Relaxed point defects in Pt2Si (I4/mmm)

Each is one defect in a periodic cell, named by the atoms that it adds and removes. Nearby atoms may have rearranged, and its site needn't be the most stable one. Unless it was free, the lattice is the bulk crystal's, which may come from another functional.

Li in place of one Pt atom (LiPt31Si16), relaxed in r2SCAN:
48
Lattice="0 -7.8905 -5.952 -7.8905 0 -5.952 0 7.8905 -5.952" pbc="T T T"
Pt -7.885 -1.958 -16.361
Si -5.907 -1.948 -14.888
Si -5.881 1.975 -14.843
Pt -7.885 -5.915 -13.375
Pt -7.885 -1.958 -13.4
Pt -5.906 0.002 -13.376
Pt -7.885 1.975 -13.405
Pt -5.907 3.949 -13.376
Si -7.885 -3.911 -11.937
Si -3.962 -3.938 -11.892
Si -7.886 0.001 -11.898
Si -3.918 -0.002 -11.892
Si -7.885 3.95 -11.898
Pt -5.961 -7.839 -10.414
Li -7.885 -5.915 -10.414
Pt -3.951 -5.915 -10.419
Pt -5.962 -3.991 -10.414
Pt -1.972 -3.938 -10.414
Pt -7.885 -1.981 -10.409
Pt -3.94 -1.969 -10.414
Pt -5.909 -0.001 -10.414
Pt -1.918 0.052 -10.414
Pt -7.886 1.975 -10.415
Pt -3.929 1.975 -10.419
Pt -5.909 3.952 -10.414
Si -5.908 -1.992 -8.937
Si -1.972 -1.948 -8.937
Si -5.911 1.976 -8.931
Si -1.998 1.976 -8.891
Si -1.972 5.899 -8.936
Pt -1.968 -3.936 -7.453
Pt -5.912 -0.003 -7.453
Pt -5.912 3.954 -7.453
Pt -3.928 -5.915 -7.428
Pt -7.885 -1.981 -7.447
Pt -3.94 -1.969 -7.439
Pt -1.974 0.002 -7.425
Pt -3.952 1.976 -7.429
Pt -1.973 3.949 -7.424
Pt -3.94 5.92 -7.438
Si -7.885 -0.027 -5.985
Si -3.918 -3.937 -5.94
Si -3.962 -0.002 -5.94
Pt -1.919 -3.991 -4.462
Pt -3.94 -1.97 -4.462
Pt -1.971 -0.001 -4.462
Si -1.969 1.975 -2.978
Pt -1.968 -0.003 -1.499

Li in place of one Si atom (LiPt32Si15), relaxed in r2SCAN:
48
Lattice="0 -7.8905 -5.952 -7.8905 0 -5.952 0 7.8905 -5.952" pbc="T T T"
Pt -7.885 -1.974 -16.34
Pt -5.908 0.003 -16.34
Pt -7.885 1.98 -16.34
Si -5.925 -1.958 -14.89
Si -5.925 1.963 -14.89
Pt -7.885 -1.976 -13.372
Pt -5.906 0.003 -13.372
Pt -7.885 1.982 -13.372
Si -7.885 -3.997 -11.902
Si -7.885 0.003 -11.902
Si -3.884 0.003 -11.902
Si -7.885 4.004 -11.902
Pt -5.909 -3.937 -10.412
Pt -7.885 -1.976 -10.433
Pt -3.946 -1.973 -10.412
Pt -5.906 0.003 -10.433
Pt -1.972 0.003 -10.388
Pt -7.885 1.982 -10.433
Pt -3.945 1.979 -10.412
Pt -5.909 3.943 -10.412
Si -5.925 -1.958 -8.914
Si -1.956 -1.958 -8.938
Si -5.925 1.963 -8.914
Si -1.956 1.963 -8.938
Pt -7.885 -1.974 -7.465
Pt -5.908 0.003 -7.465
Pt -7.885 1.98 -7.465
Pt -3.945 -5.911 -7.44
Pt -5.909 -3.948 -7.44
Pt -1.971 -3.937 -7.44
Pt -3.934 -1.973 -7.44
Pt -1.973 0.003 -7.42
Pt -3.935 1.979 -7.44
Pt -1.971 3.943 -7.44
Pt -5.909 3.954 -7.44
Pt -3.946 5.917 -7.44
Si -3.995 0.003 -5.95
Si -3.94 3.948 -5.95
Si -3.94 -3.942 -5.95
Li -7.885 0.003 -5.95
Pt -1.971 -3.937 -4.46
Pt -3.934 -1.973 -4.46
Pt -1.974 0.003 -4.481
Pt -3.935 1.979 -4.46
Pt -1.971 3.942 -4.46
Si -1.955 -1.958 -2.962
Si -1.955 1.963 -2.962
Pt -1.971 0.003 -1.512
